Relaxed crystal structures

InAl2Sb3 (Cc), relaxed in r2SCAN:
{"group": "Cc", "cell": {"a": 7.705, "b": 13.36, "c": 7.703, "beta": 109.32}, "sites": [["In", "4a", 0, 0.0856, 0], ["Al", "4a", 0.0004, 0.253, 0.5004], ["Al", "4a", 0.0006, 0.4171, 0.9999], ["Sb", "4a", 0.111, 0.4176, 0.3685], ["Sb", "4a", 0.1312, 0.2583, 0.87], ["Sb", "4a", 0.1345, 0.091, 0.3869]]}

InAl2As3 (Cc), relaxed in r2SCAN:
{"group": "Cc", "cell": {"a": 7.115, "b": 12.341, "c": 7.111, "beta": 109.35}, "sites": [["In", "4a", 0, 0.0862, 0], ["Al", "4a", 0.0007, 0.2534, 0.5005], ["Al", "4a", 0.0004, 0.4171, 1], ["As", "4a", 0.1074, 0.4178, 0.3674], ["As", "4a", 0.1329, 0.2605, 0.8692], ["As", "4a", 0.1367, 0.0926, 0.39]]}

InAlBi2 (I-42d), relaxed in PBEsol:
{"group": "I-42d", "cell": {"a": 6.534, "c": 13.038}, "sites": [["In", "4a", 0, 0, 0], ["Al", "4b", 0, 0, 0.5], ["Bi", "8d", 0.27, 0.25, 0.125]]}

InAl4Sb5 (I-4), relaxed in r2SCAN:
{"group": "I-4", "cell": {"a": 9.875, "c": 6.25}, "sites": [["In", "2a", 0, 0, 0], ["Al", "8g", 0.1972, 0.4003, 0.0004], ["Sb", "8g", 0.1048, 0.2076, 0.2631], ["Sb", "2d", 0, 0.5, 0.75]]}
